Relaxed surfaces of Ru7Ta18 (I4/mmm)

Miller indices refer to the conventional cell with roughly a = 3.2 Å, c = 81.6 Å. A slab's termination, or an adsorbate's site, needn't be the most stable one. Unless it was free, the lattice is the bulk crystal's, which may come from another functional.

A (001) slab (Ru7Ta18), relaxed in r2SCAN:
25
Lattice="3.1928 0 0 0 3.1928 0 0 0 54.0259" pbc="T T F"
Ru 0 0 7.541
Ta 1.596 1.596 8.809
Ta 0 0 10.587
Ru 1.596 1.596 12.135
Ta 0 0 13.759
Ta 1.596 1.596 15.456
Ta 0 0 17.127
Ta 1.596 1.596 18.848
Ru 0 0 20.436
Ta 1.596 1.596 22.03
Ta 0 0 23.725
Ta 1.596 1.596 25.421
Ru 0 0 27.013
Ta 1.596 1.596 28.605
Ta 0 0 30.301
Ta 1.596 1.596 31.996
Ru 0 0 33.59
Ta 1.596 1.596 35.178
Ta 0 0 36.899
Ta 1.596 1.596 38.57
Ta 0 0 40.267
Ru 1.596 1.596 41.891
Ta 0 0 43.439
Ta 1.596 1.596 45.217
Ru 0 0 46.485

A (001) slab with H added as an adsorbate (HRu28Ta72), relaxed in r2SCAN with the first 52 atoms held:
101
Lattice="6.3855 0 0 0 6.3855 0 0 0 54.0259" pbc="T T F"
Ru 0 0 6.291
Ru 3.193 0 6.291
Ru 0 3.193 6.291
Ru 3.193 3.193 6.291
Ta 1.596 1.596 7.559
Ta 4.789 1.596 7.559
Ta 1.596 4.789 7.559
Ta 4.789 4.789 7.559
Ta 0 0 9.337
Ta 3.193 0 9.337
Ta 0 3.193 9.337
Ta 3.193 3.193 9.337
Ru 1.596 1.596 10.885
Ru 4.789 1.596 10.885
Ru 1.596 4.789 10.885
Ru 4.789 4.789 10.885
Ta 0 0 12.509
Ta 3.193 0 12.509
Ta 0 3.193 12.509
Ta 3.193 3.193 12.509
Ta 1.596 1.596 14.206
Ta 4.789 1.596 14.206
Ta 1.596 4.789 14.206
Ta 4.789 4.789 14.206
Ta 0 0 15.877
Ta 3.193 0 15.877
Ta 0 3.193 15.877
Ta 3.193 3.193 15.877
Ta 1.596 1.596 17.598
Ta 4.789 1.596 17.598
Ta 1.596 4.789 17.598
Ta 4.789 4.789 17.598
Ru 0 0 19.186
Ru 3.193 0 19.186
Ru 0 3.193 19.186
Ru 3.193 3.193 19.186
Ta 1.596 1.596 20.78
Ta 4.789 1.596 20.78
Ta 1.596 4.789 20.78
Ta 4.789 4.789 20.78
Ta 0 0 22.475
Ta 3.193 0 22.475
Ta 0 3.193 22.475
Ta 3.193 3.193 22.475
Ta 1.596 1.596 24.171
Ta 4.789 1.596 24.171
Ta 1.596 4.789 24.171
Ta 4.789 4.789 24.171
Ru 0 0 25.763
Ru 3.193 0 25.763
Ru 0 3.193 25.763
Ru 3.193 3.193 25.763
Ta 1.596 1.596 27.359
Ta 4.789 1.596 27.359
Ta 1.596 4.789 27.359
Ta 4.789 4.789 27.359
Ta 0 0 29.047
Ta 3.193 0 29.047
Ta 0 3.193 29.047
Ta 3.193 3.193 29.047
Ta 1.596 1.596 30.742
Ta 4.789 1.596 30.742
Ta 1.596 4.789 30.742
Ta 4.789 4.789 30.742
Ru 0 0 32.336
Ru 3.193 0 32.336
Ru 0 3.193 32.336
Ru 3.193 3.193 32.336
Ta 1.596 1.596 33.925
Ta 4.789 1.596 33.925
Ta 1.596 4.789 33.925
Ta 4.789 4.789 33.925
Ta 0 0 35.647
Ta 3.193 0 35.647
Ta 0 3.193 35.647
Ta 3.193 3.193 35.648
Ta 1.597 1.597 37.321
Ta 4.789 1.597 37.321
Ta 1.597 4.789 37.321
Ta 4.789 4.789 37.321
Ta 0 0 39.014
Ta 3.193 0 39.021
Ta 0 3.193 39.021
Ta 3.193 3.193 39.023
Ru 1.601 1.601 40.644
Ru 4.784 1.601 40.644
Ru 1.601 4.784 40.644
Ru 4.784 4.784 40.644
Ta 0 0 42.153
Ta 3.193 0 42.194
Ta 0 3.193 42.194
Ta 3.193 3.193 42.206
Ta 1.586 1.586 43.983
Ta 4.8 1.586 43.983
Ta 1.586 4.8 43.983
Ta 4.8 4.8 43.983
Ru 0 0 45.279
Ru 3.193 0 45.263
Ru 0 3.193 45.263
Ru 3.193 3.193 45.254
H 0 0 46.927

A (001) slab with H added as an adsorbate (HRu28Ta72), relaxed in r2SCAN with the first 52 atoms held:
101
Lattice="6.3855 0 0 0 6.3855 0 0 0 54.0259" pbc="T T F"
Ru 0 0 6.291
Ru 3.193 0 6.291
Ru 0 3.193 6.291
Ru 3.193 3.193 6.291
Ta 1.596 1.596 7.559
Ta 4.789 1.596 7.559
Ta 1.596 4.789 7.559
Ta 4.789 4.789 7.559
Ta 0 0 9.337
Ta 3.193 0 9.337
Ta 0 3.193 9.337
Ta 3.193 3.193 9.337
Ru 1.596 1.596 10.885
Ru 4.789 1.596 10.885
Ru 1.596 4.789 10.885
Ru 4.789 4.789 10.885
Ta 0 0 12.509
Ta 3.193 0 12.509
Ta 0 3.193 12.509
Ta 3.193 3.193 12.509
Ta 1.596 1.596 14.206
Ta 4.789 1.596 14.206
Ta 1.596 4.789 14.206
Ta 4.789 4.789 14.206
Ta 0 0 15.877
Ta 3.193 0 15.877
Ta 0 3.193 15.877
Ta 3.193 3.193 15.877
Ta 1.596 1.596 17.598
Ta 4.789 1.596 17.598
Ta 1.596 4.789 17.598
Ta 4.789 4.789 17.598
Ru 0 0 19.186
Ru 3.193 0 19.186
Ru 0 3.193 19.186
Ru 3.193 3.193 19.186
Ta 1.596 1.596 20.78
Ta 4.789 1.596 20.78
Ta 1.596 4.789 20.78
Ta 4.789 4.789 20.78
Ta 0 0 22.475
Ta 3.193 0 22.475
Ta 0 3.193 22.475
Ta 3.193 3.193 22.475
Ta 1.596 1.596 24.171
Ta 4.789 1.596 24.171
Ta 1.596 4.789 24.171
Ta 4.789 4.789 24.171
Ru 0 0 25.763
Ru 3.193 0 25.763
Ru 0 3.193 25.763
Ru 3.193 3.193 25.763
Ta 1.596 1.596 27.36
Ta 4.789 1.596 27.36
Ta 1.596 4.789 27.36
Ta 4.789 4.789 27.36
Ta 0 0 29.049
Ta 3.193 0 29.049
Ta 0 3.193 29.049
Ta 3.193 3.193 29.049
Ta 1.596 1.596 30.744
Ta 4.789 1.596 30.744
Ta 1.596 4.789 30.744
Ta 4.789 4.789 30.744
Ru 0 0 32.339
Ru 3.193 0 32.339
Ru 0 3.193 32.339
Ru 3.193 3.193 32.339
Ta 1.596 1.596 33.929
Ta 4.789 1.596 33.929
Ta 1.596 4.789 33.929
Ta 4.789 4.789 33.929
Ta 0 0 35.651
Ta 3.193 0 35.652
Ta 0 3.193 35.651
Ta 3.193 3.193 35.652
Ta 1.597 1.596 37.326
Ta 4.789 1.596 37.326
Ta 1.596 4.789 37.329
Ta 4.789 4.789 37.329
Ta 0 0.002 39.025
Ta 3.193 0.003 39.027
Ta 0 3.191 39.025
Ta 3.193 3.19 39.027
Ru 1.597 1.596 40.65
Ru 4.789 1.596 40.65
Ru 1.597 4.789 40.652
Ru 4.788 4.789 40.652
Ta 0 3.205 42.196
Ta 3.193 3.206 42.199
Ta 0 6.373 42.196
Ta 3.193 6.373 42.199
Ta 1.607 1.596 43.948
Ta 4.778 1.596 43.948
Ta 1.585 4.789 44.004
Ta 4.8 4.789 44.004
Ru 3.193 0.013 45.26
Ru 0 0.11 45.269
Ru 0 3.083 45.269
Ru 3.193 3.179 45.26
H 0 1.596 46.418
